Relaxed structures from a DFT study of Al on Si's site at the Si core of the basal 30° Shockley partial in SiC (P63mc)

They can include metastable forms and reference structures, such as a clean host or a free molecule. Learned potentials proposed many of the starting structures, and made any amorphous part.

The defect in the dipole's cell (AlC448Si447, net moment 1 μB), relaxed in r2SCAN:
896
Lattice="19.1785 -20.1684 -0.681 18.2296 20.1684 0.7312 0 0 12.3107" pbc="T T T"
C 20.707 -0.312 0.02
Si 11.869 0.265 0.048
Si 17.145 0.311 0.036
Si 20.817 -2.201 0.14
C 15.395 -0.33 0.09
C 17.272 -17.957 0.187
Si 20.836 -17.333 0.192
C 20.888 -15.442 0.246
C 20.896 -5.354 0.246
Si 19.105 -4.729 0.232
C 19.051 -2.834 0.163
C 24.425 -2.816 0.195
Si 15.491 -2.219 0.196
Si 26.201 -2.143 0.209
C 15.554 -15.434 0.281
Si 19.114 -14.809 0.256
C 19.141 -12.913 0.289
C 24.502 -12.927 0.313
Si 15.586 -12.287 0.323
Si 20.926 -12.29 0.29
C 15.593 -10.403 0.325
C 20.932 -10.399 0.303
Si 17.369 -9.772 0.302
Si 22.714 -9.764 0.324
C 17.362 -7.879 0.286
C 22.705 -7.863 0.319
Si 15.582 -7.26 0.3
Si 20.918 -7.245 0.286
C 15.562 -5.375 0.274
Si 13.782 -4.755 0.313
Si 24.468 -4.704 0.283
C 13.742 -2.862 0.278
Si 10.25 -2.318 0.338
C 13.807 -12.902 0.363
C 10.257 -10.389 0.428
C 26.288 -10.405 0.384
Si 12.037 -9.773 0.376
C 12.033 -7.891 0.357
Si 10.253 -7.285 0.418
Si 26.284 -7.215 0.392
C 10.249 -5.413 0.422
C 26.278 -5.304 0.36
Si 28.071 -9.77 0.45
C 28.066 -7.858 0.476
Si 8.479 -4.784 0.496
Si 29.893 -4.705 0.541
C 8.486 -2.906 0.535
C 31.673 -5.353 0.593
C 29.939 -2.811 0.602
Si 4.998 -2.221 0.649
Si 8.667 0.248 0.592
C 3.22 -2.845 0.664
Si 31.752 -2.193 0.684
C 5.074 -0.327 0.747
C 31.884 -0.298 0.832
Si 3.325 0.312 0.775
Si 35.423 0.321 0.832
Si 30.145 0.345 0.866
C 3.425 2.203 0.871
Si 7.051 2.787 0.937
C 8.848 2.114 0.989
C 30.208 2.242 1.015
Si 33.742 2.846 0.954
C 7.09 4.685 0.995
Si 5.303 5.338 0.963
Si 7.112 7.859 1.04
Si 28.483 2.967 1.128
Si 10.698 5.296 1.122
Si 32.019 5.376 1.066
C 10.69 7.211 1.124
C 28.492 4.828 1.17
Si 26.711 5.422 1.243
C 26.709 7.3 1.235
Si 12.473 7.852 1.206
Si 28.488 7.907 1.174
C 12.465 9.753 1.216
Si 24.926 10.4 1.229
C 24.928 12.282 1.224
Si 12.472 12.921 1.246
C 24.996 2.256 1.324
C 12.498 4.683 1.26
C 23.181 4.755 1.327
Si 16.077 5.349 1.33
Si 21.403 5.374 1.347
C 16.053 7.246 1.285
C 21.383 7.266 1.312
Si 17.828 7.876 1.306
Si 23.153 7.899 1.287
C 17.818 9.765 1.293
C 23.149 9.778 1.268
Si 14.249 10.389 1.261
Si 19.597 10.399 1.293
C 14.253 12.29 1.28
C 19.603 12.293 1.299
Si 17.827 12.915 1.307
Si 23.158 12.909 1.27
C 17.852 14.805 1.337
C 23.174 14.792 1.3
Si 16.081 15.438 1.335
Si 21.41 15.431 1.336
C 14.341 2.19 1.425
C 19.706 2.216 1.435
Si 12.524 2.786 1.356
Si 17.918 2.837 1.432
Si 23.222 2.867 1.379
C 17.865 4.726 1.362
C 16.132 17.333 1.395
Si 17.922 17.964 1.413
C 23.339 -0.297 1.549
Si 19.805 0.32 1.543
Si 25.072 0.356 1.454
C 18.004 19.859 1.492
C 18.058 -0.322 1.58
Si 14.452 0.298 1.603
C 19.932 -17.959 1.716
Si 18.168 -17.328 1.734
C 16.393 -2.846 1.735
C 21.727 -2.824 1.702
Si 18.149 -2.21 1.69
Si 23.499 -2.184 1.696
C 12.663 -0.351 1.696
C 18.217 -15.439 1.79
Si 16.448 -14.804 1.82
Si 21.793 -14.815 1.795
C 21.819 -12.916 1.827
Si 18.252 -12.29 1.833
Si 23.607 -12.295 1.85
C 18.26 -10.401 1.839
Si 20.039 -9.768 1.839
C 14.695 -7.88 1.848
C 20.03 -7.872 1.826
Si 18.248 -7.253 1.818
C 18.225 -5.365 1.783
C 23.579 -5.34 1.824
Si 16.441 -4.739 1.795
Si 21.78 -4.72 1.779
C 27.195 -2.731 1.825
Si 12.828 -2.234 1.809
C 16.472 -12.912 1.852
Si 12.925 -12.273 1.913
C 12.928 -10.396 1.906
C 23.61 -10.398 1.869
Si 14.703 -9.77 1.866
Si 25.393 -9.762 1.914
C 25.387 -7.851 1.921
Si 12.913 -7.265 1.884
Si 23.596 -7.234 1.863
C 12.894 -5.379 1.868
Si 11.114 -4.758 1.944
Si 27.186 -4.662 1.907
Si 9.364 -9.773 1.975
C 9.362 -7.897 1.962
Si 7.589 -7.275 2.023
Si 28.964 -7.227 2.033
C 7.598 -5.4 2.045
C 28.972 -5.322 2.049
C 11.067 -2.832 1.952
Si 5.838 -4.75 2.105
Si 7.665 -2.259 2.117
Si 29.033 -2.17 2.127
Si 32.581 -4.723 2.155
C 5.876 -2.856 2.162
C 32.632 -2.826 2.221
Si 2.348 -2.209 2.213
C 7.827 -0.367 2.195
Si 34.431 -2.201 2.261
C 2.42 -0.314 2.291
Si 0.668 0.319 2.312
Si 6.026 0.287 2.276
C 29.226 -0.285 2.401
C 34.522 -0.306 2.36
Si 32.764 0.331 2.39
C 6.126 2.175 2.443
Si 4.344 2.82 2.428
Si 27.594 0.552 2.479
C 32.847 2.22 2.489
C 4.395 4.713 2.486
Si 9.781 2.727 2.62
Si 31.095 2.863 2.555
C 9.792 4.645 2.625
C 31.127 4.752 2.611
Si 8.001 5.309 2.559
C 8.008 7.221 2.584
C 27.608 2.368 2.705
Si 29.372 5.422 2.694
C 29.378 7.298 2.705
Si 9.793 7.848 2.652
C 9.787 9.754 2.679
Si 11.569 10.391 2.745
Si 25.838 2.924 2.832
C 25.826 4.794 2.804
Si 13.396 5.329 2.801
Si 24.052 5.4 2.849
C 13.376 7.23 2.761
C 24.043 7.284 2.824
Si 15.154 7.866 2.812
Si 20.493 7.885 2.848
Si 25.818 7.905 2.779
C 15.144 9.759 2.807
C 20.486 9.771 2.831
C 25.815 9.779 2.76
Si 16.925 10.394 2.829
Si 22.262 10.403 2.811
C 11.569 12.299 2.77
C 16.932 12.291 2.842
C 22.267 12.291 2.812
Si 15.152 12.915 2.829
Si 20.495 12.915 2.839
C 11.607 2.135 2.898
C 22.354 2.23 2.939
C 15.191 4.713 2.87
C 20.526 4.737 2.898
Si 18.745 5.361 2.893
C 18.721 7.255 2.852
C 15.178 14.807 2.859
C 20.516 14.802 2.869
Si 18.749 15.436 2.886
C 18.795 17.33 2.942
C 26.034 -0.259 3.035
C 17.038 2.206 2.98
Si 15.239 2.824 2.953
Si 20.575 2.848 2.959
C 15.404 -0.334 3.135
C 20.695 -0.312 3.103
Si 17.149 0.31 3.094
Si 22.44 0.335 3.06
C 19.048 -2.834 3.244
Si 20.812 -2.2 3.22
C 17.271 -17.956 3.263
Si 20.837 -17.333 3.267
C 20.889 -15.442 3.324
Si 19.115 -14.809 3.333
C 15.563 -5.376 3.348
C 20.894 -5.355 3.325
Si 19.103 -4.729 3.311
C 13.742 -2.867 3.334
C 24.442 -2.793 3.271
Si 15.491 -2.222 3.261
Si 26.228 -2.134 3.296
Si 11.792 0.255 3.297
C 15.554 -15.433 3.358
C 13.808 -12.902 3.44
C 19.142 -12.913 3.366
C 24.5 -12.924 3.391
Si 15.586 -12.287 3.399
Si 20.926 -12.29 3.367
C 15.593 -10.403 3.399
C 20.932 -10.399 3.38
Si 17.37 -9.772 3.379
Si 22.714 -9.765 3.402
C 12.033 -7.891 3.434
C 17.362 -7.879 3.362
C 22.704 -7.865 3.398
Si 15.583 -7.261 3.377
Si 20.917 -7.245 3.364
C 26.28 -5.304 3.439
Si 13.783 -4.757 3.385
Si 24.475 -4.695 3.36
C 10.256 -10.387 3.506
C 26.288 -10.405 3.462
Si 12.037 -9.773 3.452
Si 28.071 -9.77 3.528
Si 10.253 -7.286 3.486
Si 26.284 -7.215 3.47
C 10.248 -5.415 3.493
C 28.066 -7.858 3.554
Si 8.476 -4.79 3.585
Si 29.89 -4.699 3.62
C 8.474 -2.917 3.646
Si 10.229 -2.316 3.598
C 31.669 -5.349 3.671
C 3.22 -2.844 3.735
C 29.928 -2.796 3.681
Si 5 -2.221 3.718
Si 31.743 -2.188 3.763
C 5.083 -0.327 3.791
Si 3.33 0.312 3.832
Si 8.594 0.262 3.841
C 31.845 -0.292 3.913
Si 35.424 0.322 3.908
C 3.429 2.202 3.946
Si 30.09 0.362 3.984
Si 7.036 2.802 4.022
Si 33.741 2.848 4.031
Si 5.3 5.343 4.041
C 8.812 2.138 4.085
C 30.201 2.245 4.098
C 7.082 4.695 4.074
Si 32.02 5.376 4.142
Si 7.111 7.859 4.118
C 10.218 -0.507 4.161
Si 28.474 2.935 4.232
C 28.485 4.806 4.244
Si 10.7 5.296 4.197
C 10.691 7.211 4.2
C 12.503 4.688 4.331
Si 26.711 5.418 4.323
C 26.71 7.297 4.312
Si 12.473 7.852 4.283
Si 28.488 7.909 4.251
C 12.465 9.753 4.293
C 23.149 9.778 4.345
Si 14.248 10.39 4.339
Si 24.926 10.401 4.306
C 24.929 12.283 4.3
Si 12.471 12.923 4.324
Si 23.158 12.91 4.346
C 24.993 2.261 4.402
Si 12.537 2.796 4.427
C 17.864 4.725 4.44
C 23.181 4.755 4.405
Si 16.076 5.348 4.408
Si 21.403 5.374 4.424
C 16.052 7.245 4.363
C 21.384 7.266 4.39
Si 17.828 7.876 4.384
Si 23.154 7.898 4.364
C 17.818 9.765 4.371
Si 19.596 10.399 4.371
C 14.252 12.291 4.358
C 19.603 12.292 4.377
Si 17.827 12.915 4.385
C 17.852 14.804 4.415
C 23.174 14.793 4.373
Si 16.081 15.438 4.413
Si 21.41 15.432 4.411
Si 25.094 0.37 4.531
C 14.358 2.191 4.497
C 19.703 2.215 4.514
Si 17.915 2.835 4.51
Si 23.219 2.868 4.456
C 16.133 17.333 4.472
Si 17.923 17.964 4.491
C 23.353 -0.291 4.605
Si 19.795 0.32 4.624
C 18.004 19.859 4.57
C 18.04 -0.32 4.662
Si 14.537 0.297 4.666
C 19.935 -17.96 4.793
Si 18.17 -17.329 4.81
C 16.382 -2.842 4.814
C 21.731 -2.822 4.777
Si 18.142 -2.209 4.769
Si 23.501 -2.177 4.772
C 12.848 -0.366 4.753
C 18.217 -15.439 4.867
Si 16.448 -14.804 4.897
Si 21.79 -14.811 4.873
C 16.472 -12.911 4.93
C 21.818 -12.914 4.905
Si 18.253 -12.289 4.91
Si 23.606 -12.295 4.928
C 18.26 -10.401 4.917
C 23.61 -10.398 4.948
Si 14.708 -9.776 4.944
Si 20.038 -9.768 4.916
C 14.706 -7.893 4.925
C 20.029 -7.872 4.904
Si 18.246 -7.253 4.896
Si 23.597 -7.232 4.939
C 12.928 -5.418 4.946
C 18.221 -5.364 4.861
C 23.581 -5.337 4.899
Si 16.436 -4.737 4.873
Si 21.782 -4.718 4.856
C 27.193 -2.735 4.906
Si 12.874 -2.261 4.883
Si 12.925 -12.273 4.989
C 12.929 -10.395 4.983
Si 25.394 -9.761 4.992
C 9.365 -7.889 5.041
C 25.387 -7.85 4.999
Si 12.93 -7.285 4.961
Si 11.154 -4.837 5.019
Si 27.186 -4.662 4.986
C 11.167 -3.008 5.021
Si 9.365 -9.769 5.053
Si 7.588 -7.277 5.102
Si 28.964 -7.227 5.11
C 7.59 -5.404 5.125
C 28.972 -5.321 5.126
Si 5.828 -4.755 5.183
Si 32.582 -4.723 5.231
C 5.843 -2.869 5.242
Si 7.602 -2.251 5.199
Si 29.019 -2.149 5.216
C 32.634 -2.826 5.293
Si 2.355 -2.209 5.291
Si 34.433 -2.201 5.335
C 7.615 -0.358 5.295
C 2.439 -0.313 5.367
C 34.524 -0.305 5.429
Si 0.677 0.318 5.388
Si 5.929 0.303 5.367
C 29.154 -0.259 5.496
Si 32.769 0.333 5.456
C 6.101 2.188 5.524
Si 4.334 2.831 5.508
C 32.848 2.222 5.563
Si 31.097 2.866 5.633
C 4.388 4.72 5.564
Si 8.003 5.31 5.636
Si 9.8 2.74 5.687
C 9.797 4.652 5.702
C 31.128 4.754 5.686
C 8.008 7.221 5.662
Si 9.793 7.848 5.73
C 27.589 2.374 5.78
Si 29.373 5.423 5.763
C 13.374 7.228 5.839
C 29.378 7.299 5.777
C 9.787 9.754 5.757
C 25.816 9.781 5.837
Si 11.569 10.392 5.822
C 11.569 12.299 5.848
C 10.244 -0.515 5.9
Si 25.835 2.931 5.909
C 25.822 4.799 5.883
Si 13.393 5.325 5.882
Si 24.05 5.402 5.928
C 18.722 7.255 5.929
C 24.042 7.285 5.902
Si 15.154 7.865 5.889
Si 20.494 7.885 5.926
Si 25.818 7.906 5.857
C 15.143 9.758 5.884
C 20.486 9.771 5.909
Si 16.925 10.394 5.907
Si 22.262 10.403 5.888
C 16.931 12.291 5.919
C 22.268 12.292 5.889
Si 15.152 12.915 5.906
Si 20.496 12.916 5.916
C 15.178 14.807 5.936
C 20.518 14.803 5.946
C 11.638 2.154 5.957
C 22.359 2.23 6.018
Si 15.236 2.823 6.034
Si 20.578 2.847 6.037
C 15.19 4.713 5.95
C 20.528 4.736 5.976
Si 18.746 5.361 5.971
Si 18.75 15.436 5.963
C 18.799 17.331 6.019
C 25.945 -0.285 6.07
Si 22.454 0.335 6.13
Si 27.587 0.555 6.145
C 17.035 2.206 6.062
C 15.395 -0.33 6.246
C 20.705 -0.312 6.177
Si 11.869 0.265 6.204
Si 17.145 0.311 6.192
C 17.272 -17.956 6.339
Si 20.836 -17.332 6.347
C 19.051 -2.834 6.319
C 24.43 -2.801 6.349
Si 20.816 -2.2 6.296
C 15.554 -15.433 6.435
C 20.888 -15.442 6.402
Si 19.114 -14.809 6.412
C 19.141 -12.913 6.444
Si 20.926 -12.29 6.446
C 17.362 -7.879 6.441
Si 20.918 -7.245 6.441
C 15.562 -5.375 6.429
C 20.896 -5.354 6.402
Si 19.104 -4.729 6.388
Si 24.471 -4.698 6.438
C 13.742 -2.862 6.433
Si 15.491 -2.219 6.352
Si 26.207 -2.14 6.364
C 13.807 -12.901 6.517
C 24.502 -12.927 6.469
Si 15.586 -12.287 6.478
C 15.593 -10.403 6.48
C 20.932 -10.399 6.458
C 26.288 -10.405 6.54
Si 12.037 -9.773 6.531
Si 17.369 -9.772 6.457
Si 22.714 -9.764 6.48
C 12.033 -7.891 6.512
C 22.705 -7.862 6.475
Si 15.582 -7.26 6.455
Si 26.284 -7.214 6.549
C 26.279 -5.301 6.517
Si 13.782 -4.755 6.468
Si 10.25 -2.318 6.493
C 10.257 -10.388 6.582
Si 28.071 -9.769 6.605
C 28.066 -7.857 6.631
Si 10.253 -7.284 6.573
C 10.249 -5.413 6.577
C 31.673 -5.351 6.748
Si 8.479 -4.784 6.651
Si 29.894 -4.7 6.695
C 8.486 -2.906 6.691
C 29.939 -2.801 6.75
Si 8.667 0.248 6.747
C 3.219 -2.844 6.819
Si 4.998 -2.221 6.804
Si 31.754 -2.192 6.836
C 5.074 -0.327 6.902
Si 3.325 0.312 6.93
C 31.883 -0.296 6.978
Si 35.424 0.322 6.982
C 3.426 2.202 7.026
Si 30.146 0.347 7.05
C 8.848 2.114 7.144
Si 7.051 2.787 7.093
Si 33.742 2.847 7.108
Si 5.304 5.338 7.118
C 30.204 2.245 7.172
C 7.09 4.684 7.151
Si 32.02 5.377 7.22
Si 7.112 7.859 7.196
Si 28.483 2.975 7.299
C 28.492 4.83 7.318
Si 10.698 5.296 7.278
C 10.69 7.211 7.279
Si 28.488 7.908 7.328
C 12.498 4.683 7.415
Si 26.711 5.422 7.401
C 16.053 7.246 7.44
C 26.709 7.299 7.39
Si 12.473 7.852 7.361
Si 23.154 7.897 7.443
C 12.465 9.753 7.371
C 17.818 9.765 7.448
C 23.149 9.777 7.423
Si 14.249 10.389 7.417
Si 19.597 10.399 7.448
Si 24.926 10.4 7.384
C 14.253 12.291 7.436
C 24.928 12.281 7.379
Si 12.472 12.922 7.401
Si 23.158 12.909 7.425
C 25 2.253 7.483
Si 12.524 2.786 7.511
Si 23.224 2.865 7.537
C 17.866 4.726 7.517
C 23.183 4.753 7.484
Si 16.077 5.349 7.485
Si 21.404 5.373 7.503
C 21.384 7.265 7.468
Si 17.828 7.876 7.461
C 19.603 12.293 7.455
Si 17.827 12.915 7.462
C 17.852 14.805 7.492
C 23.174 14.792 7.456
Si 16.081 15.438 7.49
Si 21.41 15.431 7.491
C 16.133 17.334 7.548
Si 25.076 0.355 7.618
C 14.341 2.19 7.581
C 19.706 2.216 7.591
Si 17.918 2.837 7.587
Si 17.923 17.964 7.567
C 18.005 19.859 7.643
C 18.058 -0.322 7.736
C 23.345 -0.297 7.698
Si 19.806 0.32 7.699
Si 18.149 -2.21 7.846
Si 14.452 0.298 7.759
C 19.932 -17.959 7.871
Si 18.168 -17.329 7.888
C 18.216 -15.439 7.945
C 18.225 -5.365 7.938
Si 21.781 -4.719 7.935
C 16.393 -2.846 7.89
C 21.729 -2.823 7.857
Si 23.501 -2.183 7.855
C 12.663 -0.351 7.852
Si 16.447 -14.805 7.975
Si 21.793 -14.815 7.95
C 16.472 -12.912 8.008
C 21.819 -12.916 7.982
Si 18.252 -12.29 7.988
Si 23.607 -12.295 8.005
C 18.26 -10.402 7.995
C 23.61 -10.398 8.024
Si 14.703 -9.77 8.022
Si 20.039 -9.768 7.994
C 14.695 -7.88 8.003
C 20.03 -7.872 7.982
Si 12.913 -7.265 8.039
Si 18.247 -7.253 7.973
Si 23.597 -7.232 8.019
C 12.894 -5.379 8.024
C 23.581 -5.336 7.979
Si 16.441 -4.739 7.95
C 27.207 -2.721 7.978
Si 12.828 -2.234 7.964
Si 12.926 -12.272 8.067
C 12.929 -10.395 8.061
Si 9.364 -9.773 8.131
Si 25.394 -9.761 8.069
C 9.362 -7.897 8.118
C 25.387 -7.849 8.077
Si 11.114 -4.758 8.1
Si 27.191 -4.656 8.062
C 11.067 -2.832 8.107
Si 7.589 -7.275 8.178
Si 28.965 -7.226 8.187
C 7.598 -5.4 8.201
C 28.975 -5.321 8.202
Si 5.838 -4.75 8.26
Si 32.582 -4.724 8.31
C 5.876 -2.856 8.318
Si 7.665 -2.259 8.272
Si 29.056 -2.162 8.294
C 32.636 -2.827 8.372
Si 2.348 -2.208 8.368
Si 34.435 -2.201 8.414
C 7.826 -0.367 8.35
C 2.42 -0.314 8.446
Si 6.025 0.287 8.431
C 34.532 -0.306 8.508
Si 0.667 0.319 8.466
Si 32.778 0.331 8.539
Si 27.647 0.552 8.514
C 29.288 -0.294 8.593
C 6.126 2.174 8.599
C 32.851 2.222 8.64
Si 4.344 2.819 8.583
C 4.395 4.713 8.641
Si 31.098 2.865 8.713
Si 8.001 5.309 8.714
C 8.008 7.221 8.74
Si 9.781 2.727 8.775
C 9.792 4.645 8.781
C 31.129 4.754 8.763
Si 29.375 5.427 8.846
Si 9.793 7.849 8.808
C 9.787 9.754 8.834
C 27.627 2.373 8.865
C 13.376 7.23 8.916
C 29.379 7.303 8.856
Si 25.818 7.905 8.935
C 25.815 9.779 8.915
Si 11.569 10.391 8.9
C 11.57 12.299 8.925
Si 25.855 2.917 8.992
C 15.191 4.713 9.025
C 25.829 4.791 8.959
Si 13.396 5.329 8.956
Si 18.746 5.361 9.049
Si 24.055 5.397 9.006
C 18.721 7.255 9.007
C 24.044 7.283 8.979
Si 15.155 7.865 8.967
Si 20.494 7.885 9.004
C 15.144 9.758 8.962
C 20.486 9.771 8.986
Si 16.926 10.394 8.984
Si 22.262 10.403 8.966
C 16.932 12.291 8.997
C 22.267 12.291 8.967
Si 15.153 12.915 8.984
Si 20.495 12.915 8.994
C 15.179 14.807 9.014
C 20.516 14.802 9.024
Si 18.749 15.436 9.041
C 11.607 2.135 9.053
C 17.038 2.206 9.135
C 22.357 2.23 9.096
Si 15.239 2.824 9.108
Si 20.577 2.848 9.115
C 20.527 4.736 9.054
C 18.795 17.33 9.097
C 26.066 -0.245 9.178
Si 17.15 0.31 9.249
Si 22.447 0.335 9.216
C 15.404 -0.334 9.29
C 20.7 -0.312 9.257
C 17.272 -17.957 9.418
Si 20.837 -17.333 9.423
C 19.049 -2.834 9.399
C 24.45 -2.788 9.426
Si 15.491 -2.222 9.416
Si 20.814 -2.2 9.375
Si 26.241 -2.121 9.45
C 15.554 -15.433 9.513
C 20.888 -15.443 9.479
Si 19.114 -14.809 9.489
C 19.141 -12.914 9.522
C 24.5 -12.924 9.546
Si 20.926 -12.29 9.523
C 20.932 -10.399 9.535
Si 17.37 -9.772 9.534
C 17.362 -7.879 9.517
Si 15.583 -7.26 9.532
Si 20.918 -7.245 9.519
C 15.563 -5.375 9.503
C 20.895 -5.355 9.48
Si 13.783 -4.757 9.541
Si 19.104 -4.729 9.467
Si 24.479 -4.691 9.515
C 13.742 -2.867 9.49
Si 11.792 0.255 9.452
C 13.807 -12.902 9.595
Si 15.586 -12.287 9.554
C 15.593 -10.403 9.555
C 26.288 -10.405 9.617
Si 12.037 -9.773 9.607
Si 22.714 -9.765 9.557
C 12.033 -7.891 9.589
C 22.705 -7.865 9.552
Si 10.253 -7.286 9.641
Si 26.285 -7.213 9.625
C 10.248 -5.415 9.648
C 26.283 -5.301 9.593
C 10.257 -10.388 9.661
Si 28.071 -9.769 9.683
C 28.067 -7.857 9.708
Si 8.476 -4.79 9.74
C 31.675 -5.354 9.826
Si 29.896 -4.706 9.775
C 8.474 -2.917 9.801
C 29.944 -2.816 9.834
Si 10.229 -2.316 9.754
C 3.22 -2.844 9.89
Si 4.999 -2.221 9.874
Si 31.755 -2.188 9.918
C 5.082 -0.327 9.946
Si 3.329 0.312 9.987
Si 8.594 0.262 9.996
C 31.892 -0.294 10.061
Si 30.142 0.346 10.135
Si 35.426 0.321 10.063
C 3.428 2.202 10.101
C 8.812 2.138 10.241
Si 7.036 2.802 10.177
Si 33.743 2.846 10.186
C 7.082 4.695 10.23
Si 5.3 5.343 10.197
C 10.218 -0.506 10.316
C 30.216 2.243 10.253
Si 32.02 5.377 10.298
Si 7.111 7.859 10.273
Si 28.487 2.945 10.387
C 28.494 4.819 10.392
Si 10.7 5.296 10.352
C 10.691 7.211 10.355
Si 12.473 7.852 10.439
Si 28.488 7.908 10.406
C 12.465 9.752 10.448
C 12.503 4.688 10.486
Si 26.715 5.419 10.479
C 16.052 7.245 10.518
C 21.384 7.266 10.545
C 26.71 7.298 10.467
Si 17.828 7.876 10.539
Si 23.153 7.899 10.52
C 17.818 9.765 10.526
C 23.149 9.778 10.499
Si 14.249 10.389 10.494
Si 19.597 10.399 10.526
Si 24.926 10.401 10.461
C 14.254 12.289 10.513
C 19.603 12.292 10.533
C 24.929 12.283 10.456
Si 12.473 12.921 10.479
Si 17.827 12.915 10.541
Si 23.158 12.91 10.501
C 23.174 14.793 10.528
C 25 2.261 10.559
Si 12.537 2.796 10.582
Si 23.226 2.866 10.612
C 17.864 4.725 10.595
C 23.182 4.755 10.56
Si 16.076 5.348 10.563
Si 21.405 5.374 10.579
C 17.853 14.805 10.571
Si 16.081 15.438 10.568
Si 21.41 15.432 10.566
C 16.133 17.333 10.627
Si 17.923 17.964 10.646
Si 25.112 0.367 10.694
C 14.357 2.191 10.653
C 19.704 2.215 10.669
Si 17.915 2.835 10.666
C 18.005 19.859 10.725
C 18.041 -0.32 10.816
C 23.361 -0.291 10.758
Si 14.537 0.297 10.821
Si 19.797 0.32 10.778
C 19.935 -17.96 10.949
C 21.733 -2.821 10.931
Si 18.143 -2.209 10.924
Si 23.506 -2.178 10.929
C 12.847 -0.366 10.908
Si 18.169 -17.33 10.967
C 18.217 -15.44 11.023
Si 21.79 -14.812 11.029
C 18.222 -5.364 11.016
Si 16.436 -4.737 11.028
Si 21.783 -4.718 11.011
C 16.383 -2.842 10.969
Si 12.874 -2.261 11.038
Si 16.447 -14.805 11.053
C 16.471 -12.911 11.086
C 21.817 -12.914 11.06
Si 12.925 -12.273 11.145
Si 18.252 -12.29 11.066
Si 23.606 -12.295 11.084
C 12.929 -10.395 11.139
C 18.259 -10.402 11.072
C 23.61 -10.398 11.103
Si 14.708 -9.776 11.099
Si 20.038 -9.768 11.072
Si 25.394 -9.761 11.147
C 14.706 -7.893 11.08
C 20.029 -7.872 11.059
Si 12.93 -7.285 11.117
Si 18.246 -7.253 11.051
Si 23.597 -7.233 11.093
C 12.928 -5.418 11.101
C 23.581 -5.339 11.051
Si 27.189 -4.658 11.14
C 27.203 -2.731 11.062
Si 9.366 -9.77 11.209
C 9.365 -7.89 11.196
C 25.388 -7.85 11.153
Si 11.154 -4.837 11.174
C 11.167 -3.008 11.176
Si 7.588 -7.277 11.257
Si 28.965 -7.227 11.265
C 7.59 -5.405 11.281
C 28.974 -5.324 11.282
Si 5.828 -4.756 11.338
Si 32.582 -4.725 11.388
C 5.843 -2.869 11.397
Si 7.602 -2.251 11.354
Si 2.354 -2.209 11.446
Si 29.047 -2.154 11.363
C 32.636 -2.829 11.452
Si 34.434 -2.202 11.493
C 7.615 -0.357 11.451
C 2.439 -0.313 11.523
Si 0.676 0.317 11.545
Si 5.929 0.303 11.523
C 29.269 -0.306 11.619
C 34.532 -0.307 11.59
Si 32.78 0.329 11.615
C 6.101 2.188 11.679
C 32.853 2.22 11.721
Si 4.334 2.831 11.663
C 4.388 4.72 11.719
Si 9.8 2.74 11.843
Si 31.102 2.866 11.786
C 31.129 4.754 11.843
Si 8.003 5.31 11.791
C 8.008 7.221 11.817
C 27.602 2.435 11.93
C 9.797 4.652 11.858
Si 29.373 5.423 11.919
C 29.378 7.299 11.935
Si 9.793 7.848 11.885
C 9.787 9.754 11.912
C 25.817 4.808 12.038
Si 13.394 5.325 12.037
C 13.374 7.228 11.995
Si 15.154 7.865 12.045
Si 25.818 7.906 12.012
C 15.144 9.758 12.04
C 25.816 9.781 11.993
Si 11.57 10.391 11.978
Si 22.262 10.404 12.044
C 11.57 12.298 12.003
C 22.268 12.293 12.044
C 10.244 -0.515 12.055
Al 27.614 0.531 12.085
C 11.638 2.154 12.112
Si 25.849 2.937 12.062
C 15.19 4.713 12.106
C 20.528 4.736 12.13
Si 18.746 5.361 12.126
Si 24.05 5.405 12.083
C 18.721 7.255 12.085
C 24.04 7.289 12.057
Si 20.494 7.885 12.081
C 20.486 9.771 12.064
Si 16.925 10.394 12.062
C 16.932 12.29 12.075
Si 15.153 12.914 12.062
Si 20.496 12.916 12.072
C 15.179 14.806 12.092
C 20.518 14.803 12.102
Si 18.75 15.436 12.119
C 17.035 2.206 12.217
C 22.359 2.229 12.171
Si 15.236 2.823 12.189
Si 20.578 2.847 12.192
C 18.798 17.331 12.175
C 25.911 -0.315 12.262
Si 22.457 0.334 12.286
